Relaxed structures: P63/mcm Hf5Si3(10-11) on Fddd TiSi2(111)

1 cell of Hf5Si3(10-11) on 3 of TiSi2(111), with [1-210] along [2-1-1]; the film is strained by +2.2% and −3.4% in the plane and +0.5% along its normal. The learned potential PET-MAD placed the film on the substrate, for up to three pairs of terminations. DFT then relaxed up to 6 Å on each side of the interface, with the rest of the substrate held and the rest of the film rigid, and the same atoms of each slab alone.

The interface (30 Hf, 66 Si and 24 Ti atoms), relaxed in r2SCAN+rVV10:
120
Lattice="5.956 4.729 0 -8.3134 4.729 0 0 0 40.32" pbc="T T F"
Si -5.919 3.969 6.594
Si -1.162 3.969 6.594
Si 3.594 3.969 6.594
Si 0.135 2.034 7.172
Si -3.422 6.763 7.172
Si 1.334 6.763 7.172
Ti -3.495 4.309 7.517
Ti 1.262 4.309 7.517
Ti -2.295 9.039 7.517
Ti -2.32 1.538 8.317
Ti -5.877 6.267 8.317
Ti -1.121 6.267 8.317
Si -5.832 3.755 8.928
Si -1.075 3.755 8.928
Si 3.681 3.755 8.928
Si 0.089 0.939 9.659
Si -3.468 5.668 9.659
Si 1.288 5.668 9.659
Si -3.538 3.168 9.931
Si 1.218 3.168 9.931
Si -2.339 7.897 9.931
Si -5.939 5.144 10.905
Si -1.183 5.144 10.905
Si 3.574 5.144 10.905
Ti -1.125 2.582 11.215
Ti -4.682 7.311 11.215
Ti 0.074 7.311 11.215
Ti -3.515 4.511 12.121
Ti 1.241 4.511 12.121
Ti -2.316 9.24 12.121
Si -3.495 1.989 12.446
Si 1.262 1.989 12.446
Si -2.295 6.718 12.446
Si -5.873 3.903 13.375
Si -1.116 3.903 13.375
Si 3.64 3.903 13.375
Si -1.179 1.402 13.655
Si -4.736 6.131 13.655
Si 0.021 6.131 13.655
Si -3.557 3.315 14.585
Si 1.2 3.315 14.585
Si -2.357 8.044 14.585
Ti -7.093 5.522 14.909
Ti -2.337 5.522 14.909
Ti 2.42 5.522 14.909
Ti -1.158 2.716 15.839
Ti 0.026 7.432 15.849
Ti -4.712 7.429 15.853
Si 0.066 4.926 16.129
Si 4.812 4.906 16.144
Si -4.692 4.913 16.194
Si -3.515 2.116 17.074
Si 1.292 2.085 17.075
Si -2.325 6.848 17.124
Si -7.117 4.312 17.355
Si 2.394 4.345 17.353
Si -2.397 4.369 17.378
Si -1.173 1.479 18.221
Si 0.003 6.22 18.327
Si -4.701 6.219 18.442
Ti -0.003 3.719 18.471
Ti -4.694 3.677 18.659
Ti -3.543 8.486 18.755
Ti 1.111 0.915 19.481
Ti 2.273 5.609 19.554
Si -2.289 3.064 19.663
Si 2.332 3.153 19.719
Ti -2.306 5.569 19.727
Si -1.11 7.86 19.773
Si -1.323 0.957 20.708
Si -5.029 4.711 20.855
Hf -0.039 3.291 21.216
Si 2.156 1.891 21.708
Si -0.667 6.468 21.709
Hf -3.597 2.699 22
Hf -7.652 4.568 22.158
Hf 3.539 3.973 22.413
Si 1.085 5.164 22.767
Si -2.621 7.12 23.288
Si -1.222 1.67 23.355
Hf -1.543 4.505 23.387
Hf -4.667 5.417 23.404
Hf 1.133 2.704 24.126
Hf -0.077 7.293 24.296
Si -3.612 3.49 24.865
Hf 2.665 5.449 24.867
Hf 5.724 4.551 25.253
Si -4.739 7.561 25.259
Si 0.093 4.899 25.679
Hf -2.505 5.868 25.66
Hf -1.373 2.781 26.34
Hf -5.538 5.217 26.402
Si -1.035 7.793 26.922
Hf 1.558 6.807 27.079
Hf 1.618 3.474 27.439
Si 3.79 5.174 27.414
Hf -3.564 7.279 27.777
Si -3.303 4.471 27.885
Hf 0.239 0.583 28.515
Hf -0.943 5.44 28.475
Si -5.717 6.301 29.076
Hf -5.481 3.493 29.16
Hf -2.296 2.537 29.48
Si 1.462 5.644 29.663
Hf 3.656 3.967 29.959
Si -2.029 7.708 30.032
Hf 0.685 3.228 30.542
Hf -3.511 5.593 30.588
Si -0.812 1.147 31.253
Hf -6.519 4.957 31.313
Si -4.252 3.214 31.569
Hf -0.463 6.346 31.801
Si 2.797 2.624 32.301
Hf 2.701 5.502 32.294
Hf -1.761 3.558 32.371
Hf -3.003 8.166 32.583
Si 0.568 4.265 33.243
Hf 0.519 1.589 33.527
Hf -4.442 5.175 33.496
Si -6.691 3.831 33.82

The strained slab of P63/mcm Hf5Si3(10-11) alone (30 Hf and 18 Si atoms), relaxed in r2SCAN+rVV10:
48
Lattice="5.956 4.729 0 -8.3134 4.729 0 0 0 25.6" pbc="T T F"
Hf -0.133 2.89 6.595
Si 2.293 1.997 6.708
Hf -3.443 2.55 7.511
Hf -7.492 4.809 7.64
Hf 3.65 4.007 7.784
Si 1.083 5.032 7.777
Si -2.483 7.189 8.394
Hf -4.552 5.452 8.467
Hf -1.484 4.495 8.598
Si -1.178 1.664 8.741
Hf 1.171 2.672 9.415
Hf -0.016 7.28 9.427
Si -3.604 3.515 10.065
Hf 2.605 5.446 10.091
Si -4.712 7.558 10.436
Hf 5.697 4.557 10.54
Hf -2.521 5.887 10.834
Si 0.064 4.931 10.926
Hf -1.384 2.808 11.559
Hf -5.538 5.233 11.55
Si -1.016 7.795 12.105
Hf 1.561 6.836 12.28
Hf 1.621 3.503 12.64
Si 3.793 5.203 12.615
Hf -3.561 7.308 12.977
Si -3.3 4.5 13.086
Hf 0.243 0.612 13.716
Hf -0.94 5.469 13.676
Si -5.713 6.33 14.277
Hf -5.478 3.522 14.361
Hf -2.292 2.566 14.681
Si 1.466 5.673 14.864
Hf 3.66 3.996 15.16
Si -2.026 7.737 15.233
Hf 0.688 3.257 15.743
Hf -3.507 5.622 15.789
Si -0.809 1.176 16.453
Hf -6.516 4.986 16.513
Si -4.248 3.243 16.77
Hf -0.459 6.375 17.002
Si 2.8 2.653 17.502
Hf 2.704 5.53 17.495
Hf -1.757 3.587 17.572
Hf -3 8.195 17.784
Si 0.571 4.294 18.444
Hf 0.523 1.618 18.728
Hf -4.439 5.204 18.697
Si -6.688 3.86 19.02

The interface (30 Hf, 66 Si and 24 Ti atoms), relaxed in r2SCAN+rVV10:
120
Lattice="5.956 4.729 0 -8.3134 4.729 0 0 0 40.32" pbc="T T F"
Si -5.919 3.969 6.554
Si -1.162 3.969 6.554
Si 3.594 3.969 6.554
Si 0.135 2.034 7.132
Si -3.422 6.763 7.132
Si 1.334 6.763 7.132
Ti -3.495 4.309 7.477
Ti 1.262 4.309 7.477
Ti -2.295 9.039 7.477
Ti -2.32 1.538 8.277
Ti -5.877 6.267 8.277
Ti -1.121 6.267 8.277
Si -5.832 3.755 8.888
Si -1.075 3.755 8.888
Si 3.681 3.755 8.888
Si 0.089 0.939 9.619
Si -3.468 5.668 9.619
Si 1.288 5.668 9.619
Si -3.538 3.168 9.891
Si 1.218 3.168 9.891
Si -2.339 7.897 9.891
Si -5.939 5.144 10.865
Si -1.183 5.144 10.865
Si 3.574 5.144 10.865
Ti -1.125 2.582 11.175
Ti -4.682 7.311 11.175
Ti 0.074 7.311 11.175
Ti -3.515 4.511 12.082
Ti 1.241 4.511 12.082
Ti -2.316 9.24 12.082
Si -3.495 1.989 12.406
Si 1.262 1.989 12.406
Si -2.295 6.718 12.406
Si -5.873 3.903 13.335
Si -1.116 3.903 13.335
Si 3.64 3.903 13.335
Si -1.179 1.402 13.615
Si -4.736 6.131 13.615
Si 0.021 6.131 13.615
Si -3.557 3.315 14.545
Si 1.2 3.315 14.545
Si -2.357 8.044 14.545
Ti -7.093 5.522 14.869
Ti -2.337 5.522 14.869
Ti 2.42 5.522 14.869
Ti -1.168 2.702 15.8
Ti -4.739 7.427 15.802
Ti 0.036 7.441 15.828
Si -4.697 4.912 16.088
Si 0.048 4.912 16.092
Si 4.825 4.909 16.128
Si -3.482 2.103 17.037
Si -2.312 6.903 16.997
Si 1.209 2.143 17.081
Si -2.388 4.332 17.281
Si 2.4 4.306 17.312
Si -7.128 4.415 17.362
Si 0.015 6.145 18.226
Si -4.854 6.229 18.208
Si -1.192 1.546 18.286
Ti -4.737 3.677 18.598
Ti -3.475 8.482 18.634
Ti 0.094 3.707 18.842
Ti -2.605 5.759 19.319
Ti 2.412 5.666 19.394
Ti 1.101 0.895 19.734
Si -1.062 7.753 19.665
Si 2.645 3.065 19.798
Si -2.331 3.209 19.858
Si 0.814 6.831 20.936
Si -4.055 4.559 21.04
Si 4.278 4.88 20.999
Si -0.467 2.578 21.392
Hf -1.432 5.335 21.673
Si -2.149 8.127 21.736
Hf 1.592 4.284 21.801
Hf -4.389 6.925 22.258
Hf -2.958 2.301 22.515
Hf -5.868 4.192 22.953
Si 0.567 6.159 23.399
Hf -0.542 0.5 23.551
Si 1.667 2.114 23.639
Si -3.232 4.81 23.818
Hf -0.623 3.782 23.877
Hf -1.794 6.983 24.505
Hf 2.479 4.465 24.732
Si -2.067 1.923 25.267
Hf -4.639 3.023 25.349
Si -6.91 4.571 25.609
Hf -4.696 6.223 25.702
Si 0.182 5.331 26.04
Hf 0.468 2.465 26.064
Hf -2.151 4.314 26.746
Hf 4.992 4.377 26.812
Si 2.609 3.43 27.377
Hf 2.346 6.238 27.485
Si -4.566 4.134 27.847
Hf -0.784 7.164 27.824
Hf -6.802 5.766 28.184
Si -1.069 2.011 28.322
Hf 0.402 4.139 28.896
Hf -3.794 6.476 28.917
Si -2.327 8.586 29.529
Hf 3.417 4.808 29.595
Hf -2.629 3.493 29.928
Si 1.208 6.485 30.033
Si 2.312 2.436 30.402
Hf -5.751 4.358 30.37
Hf -0.076 1.497 31.019
Hf -1.25 6.332 31.026
Si -3.607 5.328 31.691
Hf -3.885 8.164 31.871
Hf 1.296 4.359 31.968
Si 3.378 6.125 31.996
Hf -4.668 2.977 32.703
Si -1.323 8.617 32.675
Hf -1.593 3.733 32.862
Hf -5.866 6.163 32.983
Si -0.157 5.72 33.701
Hf -2.663 6.455 33.887

The strained slab of P63/mcm Hf5Si3(10-11) alone (30 Hf and 18 Si atoms), relaxed in r2SCAN+rVV10:
48
Lattice="5.956 4.729 0 -8.3134 4.729 0 0 0 25.6" pbc="T T F"
Si -0.819 2.778 6.494
Hf 1.446 4.041 6.903
Hf -1.768 5.337 6.873
Si -1.968 8.002 7.055
Hf -3.046 2.417 7.814
Hf -4.209 7.14 7.958
Hf -5.745 4.358 8.123
Si 0.467 6.23 8.158
Hf -0.542 0.613 8.534
Si 1.66 2.123 8.836
Hf -0.614 3.864 9.066
Si -3.221 4.817 9.134
Hf 2.383 4.522 9.79
Hf -1.708 6.897 9.782
Si -2.098 1.907 10.35
Hf -4.72 2.905 10.442
Si -6.936 4.597 10.693
Hf -4.728 6.21 10.901
Hf 0.409 2.437 11.226
Si 0.167 5.241 11.301
Hf -2.203 4.252 11.868
Hf 4.944 4.354 11.866
Si 2.573 3.407 12.512
Hf 2.31 6.216 12.621
Si -4.602 4.111 12.982
Hf -0.82 7.141 12.959
Hf -6.837 5.744 13.319
Si -1.105 1.988 13.457
Hf 0.366 4.117 14.032
Hf -3.83 6.453 14.053
Hf 3.381 4.785 14.73
Si -2.363 8.563 14.665
Hf -2.665 3.471 15.063
Si 1.172 6.463 15.168
Si 2.276 2.413 15.537
Hf -5.787 4.335 15.505
Hf -0.112 1.474 16.154
Hf -1.286 6.31 16.161
Si -3.643 5.305 16.826
Hf -3.921 8.142 17.007
Hf 1.26 4.336 17.103
Si 3.342 6.102 17.131
Hf -4.704 2.954 17.838
Si -1.359 8.594 17.811
Hf -1.629 3.71 17.997
Hf -5.902 6.14 18.119
Si -0.193 5.697 18.837
Hf -2.699 6.432 19.023

The interface (30 Hf, 66 Si and 24 Ti atoms), relaxed in r2SCAN+rVV10:
120
Lattice="5.956 4.729 0 -8.3134 4.729 0 0 0 40.32" pbc="T T F"
Si -5.919 3.969 6.666
Si -1.162 3.969 6.666
Si 3.594 3.969 6.666
Si 0.135 2.034 7.245
Si -3.422 6.763 7.245
Si 1.334 6.763 7.245
Ti -3.495 4.309 7.589
Ti 1.262 4.309 7.589
Ti -2.295 9.039 7.589
Ti -2.32 1.538 8.389
Ti -5.877 6.267 8.389
Ti -1.121 6.267 8.389
Si -5.832 3.755 9.001
Si -1.075 3.755 9.001
Si 3.681 3.755 9.001
Si 0.089 0.939 9.731
Si -3.468 5.668 9.731
Si 1.288 5.668 9.731
Si -3.538 3.168 10.003
Si 1.218 3.168 10.003
Si -2.339 7.897 10.003
Si -5.939 5.144 10.977
Si -1.183 5.144 10.977
Si 3.574 5.144 10.977
Ti -1.125 2.582 11.287
Ti -4.682 7.311 11.287
Ti 0.074 7.311 11.287
Ti -3.515 4.511 12.194
Ti 1.241 4.511 12.194
Ti -2.316 9.24 12.194
Si -3.495 1.989 12.518
Si 1.262 1.989 12.518
Si -2.295 6.718 12.518
Si -5.873 3.903 13.447
Si -1.116 3.903 13.447
Si 3.64 3.903 13.447
Si -1.179 1.402 13.728
Si -4.736 6.131 13.728
Si 0.021 6.131 13.728
Si -3.557 3.315 14.657
Si 1.2 3.315 14.657
Si -2.357 8.044 14.657
Ti -7.093 5.522 14.981
Ti -2.337 5.522 14.981
Ti 2.42 5.522 14.981
Ti -1.169 2.724 15.932
Ti 0.044 7.418 15.92
Ti -4.726 7.453 15.914
Si -4.698 4.906 16.184
Si 4.824 4.946 16.221
Si 0.06 4.904 16.255
Si -2.319 6.817 17.099
Si -3.489 2.11 17.213
Si 1.218 2.115 17.209
Si -7.152 4.32 17.411
Si -2.385 4.33 17.466
Si 2.325 4.34 17.48
Si -4.913 6.248 18.199
Si 0.046 6.246 18.365
Si -1.074 1.528 18.507
Ti -3.611 8.392 18.506
Ti -4.744 3.717 18.788
Ti 0.06 3.815 18.815
Ti -2.893 5.764 19.543
Ti -6.873 5.559 19.66
Ti 2.546 5.669 19.681
Si -1.345 7.739 19.807
Si -2.315 3.333 19.928
Si 2.403 3.137 20.294
Si 5.236 4.674 20.601
Si 0.72 7.094 20.964
Hf -0.281 2.322 21.387
Si 1.025 4.664 21.596
Si -4.474 4.817 21.588
Hf -1.523 5.42 21.837
Si -3.534 7.209 21.947
Hf 3.562 4.888 22.507
Hf -1.073 8.655 22.47
Si -2.4 2.917 22.855
Hf 2.363 2.048 23.147
Hf 1.22 6.705 23.558
Si -0.054 1.131 23.916
Hf -0.208 3.995 23.976
Hf -3.486 4.818 24.377
Si -1.257 6.501 24.44
Hf -3.466 8.13 24.625
Si 2.289 4.344 24.919
Hf -2.232 1.778 25.498
Hf -6.464 4.132 25.508
Si -5.034 6.312 25.993
Hf 0.704 2.518 26.181
Si -1.514 4.164 26.477
Hf 0.694 5.816 26.57
Hf -2.489 6.76 26.865
Si 5.585 4.836 26.985
Hf 3.226 3.867 27.575
Hf -3.913 3.995 27.615
Si -0.317 7.756 28.202
Hf -6.536 5.836 28.311
Hf -1.366 2.026 28.648
Si 0.82 3.716 28.667
Hf -1.417 5.345 28.997
Si -4.001 6.335 29.149
Hf 1.602 6.063 29.727
Hf -2.535 8.458 29.729
Si -2.903 3.441 30.38
Hf -5.475 4.392 30.431
Si 0.627 1.341 30.812
Hf 2.774 3.067 30.858
Hf -0.353 3.925 31.123
Si -0.597 6.75 31.222
Hf -1.809 1.167 31.829
Hf -3.016 5.826 31.83
Si 1.702 5.005 32.512
Hf -4.441 3.026 32.762
Hf -1.65 8.656 32.76
Si -5.502 5.629 32.866
Hf 0.695 2.482 33.337
Si -1.836 3.459 33.383
Hf -0.587 5.75 33.746

The strained slab of P63/mcm Hf5Si3(10-11) alone (30 Hf and 18 Si atoms), relaxed in r2SCAN+rVV10:
48
Lattice="5.956 4.729 0 -8.3134 4.729 0 0 0 25.6" pbc="T T F"
Hf -0.162 2.128 6.652
Si 1.04 4.463 6.93
Hf -1.507 5.4 7.072
Si -3.587 7.011 7.453
Hf 3.61 4.869 7.633
Hf -1.463 8.672 7.651
Si -2.464 2.868 7.897
Hf 2.244 2.071 8.535
Hf 1.053 6.712 8.572
Si -0.179 1.141 9.176
Hf -0.391 3.97 9.248
Hf -3.543 4.838 9.521
Si -1.384 6.558 9.577
Hf -3.596 8.202 9.935
Si 2.15 4.439 10.026
Hf -2.359 1.826 10.685
Hf -6.544 4.158 10.679
Si -5.091 6.294 11.24
Hf 0.634 2.561 11.397
Si -1.612 4.178 11.71
Hf 0.585 5.862 11.752
Hf -2.549 6.79 12.075
Si 5.497 4.877 12.191
Hf 3.138 3.909 12.781
Hf -4.001 4.037 12.821
Si -0.405 7.797 13.409
Hf -6.624 5.877 13.517
Hf -1.454 2.067 13.854
Si 0.732 3.757 13.873
Hf -1.505 5.386 14.203
Si -4.089 6.377 14.355
Hf 1.514 6.105 14.933
Hf -2.623 8.499 14.935
Si -2.991 3.483 15.586
Hf -5.563 4.434 15.637
Si 0.539 1.383 16.019
Hf 2.686 3.108 16.064
Hf -0.441 3.966 16.33
Si -0.685 6.792 16.429
Hf -1.897 1.209 17.035
Hf -3.104 5.867 17.037
Si 1.614 5.046 17.718
Hf -4.529 3.067 17.968
Hf -1.738 8.697 17.966
Si -5.59 5.671 18.072
Hf 0.607 2.523 18.543
Si -1.924 3.5 18.589
Hf -0.675 5.792 18.953
